Relaxed surfaces of MnMoO4 (C2/m)

Miller indices refer to the conventional cell with roughly a = 10.5 Å, b = 9.5 Å, c = 7.2 Å, beta = 106.3°. A slab's termination, or an adsorbate's site, needn't be the most stable one. Unless it was free, the lattice is the bulk crystal's, which may come from another functional.

A (110) slab with H added as an adsorbate (1 H, 16 Mn, 16 Mo and 64 O atoms, net moment 1 μB), relaxed in r2SCAN+U with the first 28 atoms held:
97
Lattice="8.9697 0 0 0.1161 11.1041 0 0 0 26.8992" pbc="T T F"
O 4.813 9.803 6.303
O 6.289 4.164 6.395
O 0.24 4.301 6.355
O 1.863 9.724 6.419
O 3.246 1.254 6.523
O 6.156 1.382 6.499
O 7.759 6.84 6.461
O 1.74 6.942 6.45
O 0.396 1.213 6.566
O 3.063 4.326 6.603
O 7.624 9.904 6.608
Mn 7.896 2.694 6.722
Mn 3.47 8.247 6.733
Mn 4.561 2.871 6.805
O 4.937 6.731 6.797
Mn 0.135 8.424 6.784
Mo 1.6 5.205 7.02
Mo 6.132 10.733 7.017
Mo 1.837 0.331 7.051
Mo 6.433 5.853 7.083
O 1.942 0.187 8.792
O 8.178 2.617 8.774
O 4.515 3.254 8.844
O 1.38 5.29 8.756
O 6.719 5.615 8.792
O 3.503 8.254 8.799
O 9.008 8.786 8.824
O 5.876 10.75 8.752
Mo 8.326 2.415 10.504
Mo 4.119 3.119 10.538
Mo 3.868 7.983 10.486
Mo 8.677 8.68 10.535
O 5.362 7.115 10.682
O 3.989 1.333 10.802
O 2.573 3.871 10.818
Mn 2.27 0.054 10.851
O 0.785 1.524 10.947
Mn 1.182 5.448 10.861
Mn 6.818 5.61 10.865
O 8.545 6.906 10.853
O 7.169 9.474 10.897
Mn 5.719 10.99 10.855
O 6.927 1.505 11.064
O 2.572 7.008 11.182
O 8.428 4.078 11.278
O 4.008 9.632 11.282
O 5.391 4.1 11.371
O 1.019 9.599 11.366
O 5.414 0.202 13.119
O 1.074 5.681 13.102
O 2.419 0.17 13.186
O 3.814 2.79 13.233
O 6.978 5.721 13.181
O 8.487 8.284 13.363
Mn 5.26 4.32 13.53
O 5.657 8.287 13.465
O 8.234 0.301 13.591
O 6.864 2.876 13.583
Mn 8.59 4.205 13.648
O 3.909 5.927 13.57
Mn 4.173 9.74 13.635
Mn 0.843 9.893 13.586
O 2.467 8.438 13.67
O 1.046 2.679 13.839
Mo 6.732 1.112 13.946
Mo 2.363 6.647 13.924
Mo 7.076 7.396 13.931
Mo 2.55 1.816 13.982
O 4.926 4.356 15.61
O 2.056 6.477 15.636
O 6.4 1.05 15.659
O 2.965 1.545 15.662
O 8.488 4.246 15.709
O 7.207 7.233 15.665
O 4.594 9.522 15.692
O 0.794 10.142 15.675
Mo 4.953 4.458 17.344
Mo 8.642 3.995 17.448
Mo 4.663 9.371 17.436
Mo 0.488 10.139 17.401
Mn 6.35 1.244 17.732
Mn 2.942 1.518 17.709
O 1.548 3.251 17.737
Mn 1.93 6.849 17.678
Mn 7.638 7.083 17.704
O 6.559 5.135 17.782
O 7.898 10.848 17.761
O 3.609 5.439 17.928
O 0.378 8.405 17.922
O 3.214 8.498 17.933
O 4.725 2.77 17.956
H 2.094 4 18.027
O 6.058 8.426 17.966
O 0.231 5.708 18.119
O 4.732 11.083 18.063
O 1.619 0.03 18.175
O 7.746 2.686 18.266

A (110) slab with H added as an adsorbate (1 H, 16 Mn, 16 Mo and 64 O atoms, net moment 1 μB), relaxed in r2SCAN+U with the first 28 atoms held:
97
Lattice="8.9697 0 0 0.1161 11.1041 0 0 0 26.8992" pbc="T T F"
O 4.813 9.803 6.303
O 6.289 4.164 6.395
O 0.24 4.301 6.355
O 1.863 9.724 6.419
O 3.246 1.254 6.523
O 6.156 1.382 6.499
O 7.759 6.84 6.461
O 1.74 6.942 6.45
O 0.396 1.213 6.566
O 3.063 4.326 6.603
O 7.624 9.904 6.608
Mn 7.896 2.694 6.722
Mn 3.47 8.247 6.733
Mn 4.561 2.871 6.805
O 4.937 6.731 6.797
Mn 0.135 8.424 6.784
Mo 1.6 5.205 7.02
Mo 6.132 10.733 7.017
Mo 1.837 0.331 7.051
Mo 6.433 5.853 7.083
O 1.942 0.187 8.792
O 8.178 2.617 8.774
O 4.515 3.254 8.844
O 1.38 5.29 8.756
O 6.719 5.615 8.792
O 3.503 8.254 8.799
O 9.008 8.786 8.824
O 5.876 10.75 8.752
Mo 8.324 2.416 10.502
Mo 4.133 3.126 10.545
Mo 3.872 7.98 10.486
Mo 8.667 8.677 10.531
O 5.375 7.131 10.704
Mn 2.273 0.057 10.845
O 3.993 1.34 10.818
O 2.584 3.868 10.831
O 8.546 6.902 10.842
O 0.779 1.511 10.921
Mn 1.181 5.438 10.857
Mn 6.818 5.608 10.873
O 7.158 9.472 10.892
Mn 5.723 10.999 10.854
O 6.915 1.522 11.069
O 2.593 6.981 11.175
O 8.425 4.079 11.273
O 1.018 9.597 11.347
O 4.009 9.629 11.284
O 5.391 4.112 11.395
O 5.449 0.184 13.118
O 1.026 5.698 13.079
O 2.435 0.169 13.19
O 6.968 5.73 13.199
O 3.883 2.784 13.278
O 8.434 8.301 13.334
O 8.281 0.328 13.508
Mn 0.838 9.889 13.536
O 1.075 2.696 13.615
Mn 8.59 4.193 13.65
Mn 5.263 4.341 13.604
O 2.438 8.444 13.576
Mn 4.148 9.757 13.603
O 6.884 2.867 13.657
O 3.824 5.888 13.718
O 5.619 8.285 13.676
Mo 6.774 1.085 13.945
Mo 2.55 1.841 13.945
Mo 2.284 6.678 13.926
Mo 7.078 7.386 13.986
O 1.835 6.652 15.614
O 0.586 10.043 15.631
O 6.509 0.903 15.664
O 2.82 1.659 15.662
O 8.923 4.058 15.713
O 5.293 4.505 15.69
O 7.338 7.163 15.699
O 4.081 9.68 15.705
Mo 0.058 3.83 17.449
Mo 4.918 4.61 17.401
Mo 4.233 9.65 17.433
Mo 0.571 10.06 17.37
O 3.342 5.347 17.647
Mn 6.398 1.271 17.718
Mn 3.094 1.613 17.731
Mn 1.768 6.761 17.668
Mn 7.211 7.37 17.74
O 5.826 8.797 17.805
O 1.449 2.832 17.906
O 0.219 8.364 17.907
O 2.224 10.616 17.873
O 8.189 0.043 17.952
O 4.774 2.918 18.017
O 7.561 2.988 17.959
O 4.643 0.245 18.091
O 0.203 5.482 18.149
O 6.105 5.674 18.187
O 3.325 8.085 18.336
H 4.042 7.49 18.596

A (110) slab with H added as an adsorbate (1 H, 16 Mn, 16 Mo and 64 O atoms, net moment 1 μB), relaxed in r2SCAN+U with the first 28 atoms held:
97
Lattice="8.9697 0 0 0.1161 11.1041 0 0 0 26.8992" pbc="T T F"
O 4.813 9.803 6.303
O 6.289 4.164 6.395
O 0.24 4.301 6.355
O 1.863 9.724 6.419
O 3.246 1.254 6.523
O 6.156 1.382 6.499
O 7.759 6.84 6.461
O 1.74 6.942 6.45
O 0.396 1.213 6.566
O 3.063 4.326 6.603
O 7.624 9.904 6.608
Mn 7.896 2.694 6.722
Mn 3.47 8.247 6.733
Mn 4.561 2.871 6.805
O 4.937 6.731 6.797
Mn 0.135 8.424 6.784
Mo 1.6 5.205 7.02
Mo 6.132 10.733 7.017
Mo 1.837 0.331 7.051
Mo 6.433 5.853 7.083
O 1.942 0.187 8.792
O 8.178 2.617 8.774
O 4.515 3.254 8.844
O 1.38 5.29 8.756
O 6.719 5.615 8.792
O 3.503 8.254 8.799
O 9.008 8.786 8.824
O 5.876 10.75 8.752
Mo 8.323 2.411 10.499
Mo 4.122 3.124 10.543
Mo 3.872 7.979 10.483
Mo 8.67 8.681 10.535
O 5.376 7.129 10.694
O 3.976 1.342 10.828
O 2.575 3.867 10.839
Mn 5.716 10.995 10.846
Mn 2.259 0.045 10.863
O 0.773 1.502 10.92
Mn 1.184 5.451 10.851
Mn 6.803 5.607 10.879
O 8.541 6.91 10.863
O 7.161 9.472 10.903
O 6.913 1.518 11.058
O 2.593 6.986 11.175
O 8.425 4.082 11.263
O 3.999 9.627 11.284
O 5.373 4.097 11.411
O 1.005 9.589 11.382
O 5.439 0.169 13.061
O 1.055 5.695 13.074
O 2.42 0.148 13.222
O 6.973 5.71 13.182
O 3.877 2.744 13.367
O 8.469 8.27 13.442
Mn 8.586 4.187 13.543
O 8.243 0.308 13.567
O 1.054 2.68 13.604
O 6.883 2.864 13.617
Mn 5.256 4.315 13.642
O 5.641 8.259 13.631
O 2.446 8.434 13.628
Mn 4.16 9.74 13.584
Mn 0.828 9.886 13.645
O 3.854 5.888 13.705
Mo 6.727 1.089 13.923
Mo 2.308 6.66 13.944
Mo 2.512 1.816 13.988
Mo 7.078 7.351 14.007
O 6.36 0.956 15.626
O 8.917 4.185 15.609
O 1.89 6.584 15.641
O 2.7 1.628 15.715
O 5.265 4.42 15.724
O 7.256 7.078 15.724
O 4.302 9.674 15.657
O 0.575 10.164 15.74
Mo 8.895 4.011 17.339
Mo 4.517 9.485 17.384
Mo 5.085 4.555 17.472
Mo 0.344 10.221 17.477
Mn 6.172 1.402 17.659
O 7.336 3.245 17.74
Mn 1.857 6.946 17.663
O 6.047 8.71 17.749
Mn 2.909 1.587 17.78
Mn 7.444 7.181 17.799
O 7.761 0.041 17.914
O 1.305 3.062 17.909
O 3.24 5.225 17.884
O 0.095 5.686 18.01
O 0.215 8.474 18.015
O 3.207 8.453 17.992
O 4.482 0.058 18.061
O 4.602 2.788 18.06
H 2.713 4.454 18.158
O 1.724 11.082 18.152
O 6.073 5.72 18.384

A (110) slab with H added as an adsorbate (1 H, 16 Mn, 16 Mo and 64 O atoms, net moment 1 μB), relaxed in r2SCAN+U with the first 28 atoms held:
97
Lattice="8.9697 0 0 0.1161 11.1041 0 0 0 26.8992" pbc="T T F"
O 4.813 9.803 6.303
O 6.289 4.164 6.395
O 0.24 4.301 6.355
O 1.863 9.724 6.419
O 3.246 1.254 6.523
O 6.156 1.382 6.499
O 7.759 6.84 6.461
O 1.74 6.942 6.45
O 0.396 1.213 6.566
O 3.063 4.326 6.603
O 7.624 9.904 6.608
Mn 7.896 2.694 6.722
Mn 3.47 8.247 6.733
Mn 4.561 2.871 6.805
O 4.937 6.731 6.797
Mn 0.135 8.424 6.784
Mo 1.6 5.205 7.02
Mo 6.132 10.733 7.017
Mo 1.837 0.331 7.051
Mo 6.433 5.853 7.083
O 1.942 0.187 8.792
O 8.178 2.617 8.774
O 4.515 3.254 8.844
O 1.38 5.29 8.756
O 6.719 5.615 8.792
O 3.503 8.254 8.799
O 9.008 8.786 8.824
O 5.876 10.75 8.752
Mo 8.327 2.41 10.5
Mo 4.123 3.124 10.543
Mo 3.868 7.98 10.484
Mo 8.67 8.68 10.534
O 5.36 7.111 10.684
O 3.985 1.338 10.812
O 2.577 3.874 10.832
Mn 2.263 0.046 10.859
O 0.785 1.518 10.939
Mn 1.185 5.453 10.851
Mn 6.805 5.605 10.874
O 8.536 6.91 10.869
O 7.161 9.47 10.903
Mn 5.715 10.993 10.851
O 6.926 1.504 11.061
O 2.569 7.011 11.181
O 8.43 4.077 11.272
O 4.006 9.628 11.282
O 5.387 4.096 11.392
O 1.002 9.589 11.385
O 5.426 0.19 13.093
O 1.059 5.683 13.078
O 2.425 0.147 13.173
O 6.979 5.707 13.185
O 3.862 2.772 13.285
O 5.652 8.261 13.487
O 8.484 8.261 13.466
O 8.242 0.303 13.565
O 6.878 2.874 13.579
Mn 8.602 4.173 13.56
Mn 5.258 4.324 13.622
O 3.87 5.916 13.604
Mn 4.172 9.733 13.602
Mn 0.834 9.89 13.631
O 2.449 8.437 13.684
O 1.074 2.666 13.794
Mo 6.737 1.107 13.923
Mo 2.325 6.647 13.932
Mo 2.569 1.792 13.978
Mo 7.058 7.362 13.974
O 6.407 1.035 15.636
O 8.644 4.204 15.64
O 1.976 6.475 15.641
O 2.94 1.496 15.657
O 5.049 4.478 15.69
O 7.136 7.144 15.71
O 4.572 9.601 15.65
O 0.692 10.19 15.731
Mo 9.002 3.981 17.334
Mo 4.647 4.617 17.404
Mo 4.609 9.464 17.396
Mo 0.409 10.215 17.461
O 1.541 3.118 17.566
Mn 6.274 1.448 17.671
Mn 2.99 1.552 17.733
Mn 1.862 6.971 17.673
Mn 7.507 7.142 17.739
O 7.878 11.045 17.84
O 5.999 8.529 17.949
O 3.142 8.61 17.877
O 4.584 0.054 18.034
O 4.665 2.811 18.009
O 0.131 5.661 18.037
O 0.255 8.455 17.973
O 7.683 3.038 18.058
O 3.3 5.547 18.089
O 1.592 0.054 18.193
O 6.235 5.425 18.274
H 6.733 4.712 18.705

A (110) slab with H added as an adsorbate (1 H, 16 Mn, 16 Mo and 64 O atoms, net moment 1 μB), relaxed in r2SCAN+U with the first 28 atoms held:
97
Lattice="8.9697 0 0 0.1161 11.1041 0 0 0 26.8992" pbc="T T F"
O 4.813 9.803 6.303
O 6.289 4.164 6.395
O 0.24 4.301 6.355
O 1.863 9.724 6.419
O 3.246 1.254 6.523
O 6.156 1.382 6.499
O 7.759 6.84 6.461
O 1.74 6.942 6.45
O 0.396 1.213 6.566
O 3.063 4.326 6.603
O 7.624 9.904 6.608
Mn 7.896 2.694 6.722
Mn 3.47 8.247 6.733
Mn 4.561 2.871 6.805
O 4.937 6.731 6.797
Mn 0.135 8.424 6.784
Mo 1.6 5.205 7.02
Mo 6.132 10.733 7.017
Mo 1.837 0.331 7.051
Mo 6.433 5.853 7.083
O 1.942 0.187 8.792
O 8.178 2.617 8.774
O 4.515 3.254 8.844
O 1.38 5.29 8.756
O 6.719 5.615 8.792
O 3.503 8.254 8.799
O 9.008 8.786 8.824
O 5.876 10.75 8.752
Mo 8.332 2.411 10.5
Mo 4.13 3.12 10.542
Mo 3.87 7.974 10.485
Mo 8.674 8.677 10.535
O 5.368 7.116 10.702
O 3.987 1.336 10.815
O 2.589 3.874 10.845
O 8.55 6.901 10.845
Mn 5.725 10.993 10.846
Mn 2.27 0.042 10.854
O 0.788 1.506 10.907
Mn 1.185 5.444 10.856
Mn 6.816 5.605 10.871
O 7.159 9.462 10.895
O 6.93 1.51 11.073
O 2.582 6.991 11.178
O 8.437 4.078 11.269
O 4.009 9.619 11.291
O 5.394 4.088 11.397
O 1.012 9.595 11.37
O 5.458 0.16 13.069
O 1.045 5.709 13.107
O 2.431 0.149 13.204
O 6.986 5.714 13.166
O 3.892 2.739 13.334
O 8.45 8.299 13.365
O 8.268 0.322 13.559
O 1.071 2.685 13.57
O 6.894 2.87 13.63
Mn 8.597 4.187 13.586
Mn 5.27 4.314 13.604
O 3.865 5.879 13.63
O 2.451 8.43 13.638
Mn 4.173 9.734 13.587
Mn 0.838 9.884 13.617
O 5.638 8.24 13.71
Mo 6.747 1.091 13.922
Mo 2.335 6.653 13.941
Mo 2.524 1.819 13.961
Mo 7.108 7.349 13.993
O 6.395 0.954 15.628
O 2.71 1.648 15.69
O 8.963 4.108 15.652
O 5.267 4.493 15.679
O 1.994 6.554 15.656
O 7.389 7.061 15.695
O 4.276 9.739 15.663
O 0.588 10.135 15.708
Mo 9.001 3.972 17.389
Mo 5.041 4.618 17.42
Mo 4.555 9.509 17.375
Mo 0.394 10.209 17.448
Mn 6.242 1.425 17.656
Mn 2.985 1.591 17.745
Mn 1.886 6.961 17.672
O 6.084 8.698 17.662
Mn 7.505 7.17 17.766
O 7.819 0.023 17.903
O 7.528 3.125 17.863
O 4.666 2.83 17.974
O 1.456 3.076 17.953
O 3.223 5.235 17.973
O 0.142 5.669 18.031
O 0.265 8.463 18.004
O 3.264 8.464 17.997
O 4.557 0.074 18.08
O 1.789 11.07 18.091
H 2.708 4.465 18.275
O 6.134 5.695 18.314

A (110) slab with H added as an adsorbate (1 H, 16 Mn, 16 Mo and 64 O atoms, net moment 1 μB), relaxed in r2SCAN+U with the first 28 atoms held:
97
Lattice="8.9697 0 0 0.1161 11.1041 0 0 0 26.8992" pbc="T T F"
O 4.813 9.803 6.303
O 6.289 4.164 6.395
O 0.24 4.301 6.355
O 1.863 9.724 6.419
O 3.246 1.254 6.523
O 6.156 1.382 6.499
O 7.759 6.84 6.461
O 1.74 6.942 6.45
O 0.396 1.213 6.566
O 3.063 4.326 6.603
O 7.624 9.904 6.608
Mn 7.896 2.694 6.722
Mn 3.47 8.247 6.733
Mn 4.561 2.871 6.805
O 4.937 6.731 6.797
Mn 0.135 8.424 6.784
Mo 1.6 5.205 7.02
Mo 6.132 10.733 7.017
Mo 1.837 0.331 7.051
Mo 6.433 5.853 7.083
O 1.942 0.187 8.792
O 8.178 2.617 8.774
O 4.515 3.254 8.844
O 1.38 5.29 8.756
O 6.719 5.615 8.792
O 3.503 8.254 8.799
O 9.008 8.786 8.824
O 5.876 10.75 8.752
Mo 8.324 2.411 10.499
Mo 4.124 3.124 10.544
Mo 3.87 7.979 10.484
Mo 8.669 8.681 10.535
O 5.372 7.128 10.703
O 3.977 1.342 10.829
O 2.579 3.87 10.841
Mn 5.717 10.995 10.845
Mn 2.259 0.047 10.864
O 0.776 1.504 10.916
Mn 1.183 5.449 10.85
Mn 6.803 5.607 10.88
O 8.542 6.909 10.859
O 7.157 9.468 10.901
O 6.916 1.516 11.061
O 2.589 6.987 11.175
O 8.425 4.083 11.263
O 3.999 9.626 11.287
O 5.376 4.092 11.412
O 1.004 9.592 11.379
O 5.444 0.163 13.057
O 1.052 5.698 13.074
O 2.419 0.152 13.223
O 6.973 5.715 13.176
O 3.882 2.741 13.374
O 8.462 8.28 13.426
Mn 8.585 4.19 13.541
O 8.249 0.312 13.563
O 1.056 2.686 13.583
O 6.887 2.863 13.622
O 2.445 8.432 13.619
Mn 4.161 9.738 13.582
Mn 0.831 9.886 13.645
Mn 5.258 4.315 13.653
O 3.855 5.883 13.693
O 5.642 8.258 13.7
Mo 6.73 1.087 13.92
Mo 2.312 6.659 13.937
Mo 2.508 1.822 13.986
Mo 7.092 7.347 14.017
O 6.362 0.944 15.623
O 8.944 4.184 15.607
O 1.903 6.587 15.636
O 2.679 1.647 15.716
O 5.296 4.421 15.728
O 7.324 7.045 15.722
O 4.225 9.72 15.656
O 0.561 10.159 15.737
Mo 8.893 4.018 17.334
Mo 4.505 9.494 17.369
Mo 5.161 4.519 17.483
Mo 0.345 10.222 17.475
Mn 6.167 1.387 17.656
O 7.289 3.3 17.71
Mn 1.883 6.94 17.655
O 6.051 8.719 17.66
Mn 2.912 1.595 17.777
Mn 7.449 7.188 17.797
O 7.774 0.058 17.924
O 1.271 3.036 17.916
O 3.305 5.236 17.85
O 0.121 5.687 18.004
O 3.222 8.446 18.006
O 0.216 8.478 18.018
O 4.488 0.054 18.074
O 4.611 2.769 18.064
H 2.786 4.473 18.146
O 1.739 11.07 18.137
O 6.089 5.738 18.398

A (110) slab (16 Mn, 16 Mo and 64 O atoms), relaxed in r2SCAN+U with the first 28 atoms held:
96
Lattice="8.9697 0 0 0.1161 11.1041 0 0 0 26.8992" pbc="T T F"
O 4.813 9.803 6.303
O 6.289 4.164 6.395
O 0.24 4.301 6.355
O 1.863 9.724 6.419
O 3.246 1.254 6.523
O 6.156 1.382 6.499
O 7.759 6.84 6.461
O 1.74 6.942 6.45
O 0.396 1.213 6.566
O 3.063 4.326 6.603
O 7.624 9.904 6.608
Mn 7.896 2.694 6.722
Mn 3.47 8.247 6.733
Mn 4.561 2.871 6.805
O 4.937 6.731 6.797
Mn 0.135 8.424 6.784
Mo 1.6 5.205 7.02
Mo 6.132 10.733 7.017
Mo 1.837 0.331 7.051
Mo 6.433 5.853 7.083
O 1.942 0.187 8.792
O 8.178 2.617 8.774
O 4.515 3.254 8.844
O 1.38 5.29 8.756
O 6.719 5.615 8.792
O 3.503 8.254 8.799
O 9.008 8.786 8.824
O 5.876 10.75 8.752
Mo 8.328 2.411 10.501
Mo 4.124 3.125 10.543
Mo 3.87 7.981 10.485
Mo 8.673 8.68 10.535
O 5.366 7.118 10.686
O 3.988 1.339 10.812
O 2.577 3.872 10.828
Mn 2.268 0.05 10.855
O 0.786 1.519 10.939
Mn 1.184 5.45 10.851
Mn 6.81 5.606 10.873
O 8.541 6.907 10.855
O 7.164 9.473 10.899
Mn 5.719 10.994 10.85
O 6.926 1.509 11.067
O 2.579 7.003 11.183
O 8.429 4.075 11.275
O 4.009 9.629 11.28
O 5.386 4.103 11.39
O 1.012 9.596 11.369
O 5.428 0.191 13.09
O 1.053 5.683 13.068
O 2.43 0.158 13.181
O 6.979 5.713 13.185
O 3.86 2.784 13.276
O 8.484 8.278 13.393
O 5.654 8.27 13.516
O 8.245 0.315 13.564
O 6.868 2.879 13.603
Mn 8.598 4.18 13.587
Mn 5.254 4.337 13.61
O 3.862 5.916 13.634
O 2.451 8.447 13.648
Mn 4.17 9.737 13.606
Mn 0.837 9.897 13.612
O 1.074 2.67 13.781
Mo 6.736 1.107 13.926
Mo 2.313 6.661 13.918
Mo 2.571 1.806 13.978
Mo 7.08 7.376 13.958
O 6.398 1.004 15.636
O 1.92 6.532 15.616
O 2.944 1.529 15.661
O 8.679 4.179 15.667
O 5.052 4.488 15.704
O 7.223 7.173 15.687
O 4.503 9.598 15.666
O 0.681 10.142 15.709
Mo 8.971 3.935 17.374
Mo 4.834 4.578 17.44
Mo 4.601 9.454 17.408
Mo 0.421 10.158 17.443
Mn 6.301 1.363 17.676
Mn 2.966 1.539 17.728
O 1.497 3.055 17.653
Mn 1.874 6.916 17.655
Mn 7.51 7.092 17.738
O 7.898 10.986 17.849
O 3.372 5.46 17.857
O 3.186 8.535 17.931
O 6.038 8.57 17.9
O 4.573 0.061 18.04
O 4.693 2.843 18.015
O 7.646 2.947 17.997
O 0.279 8.404 17.961
O 6.196 5.482 18.1
O 0.148 5.623 18.065
O 1.738 11.089 18.16
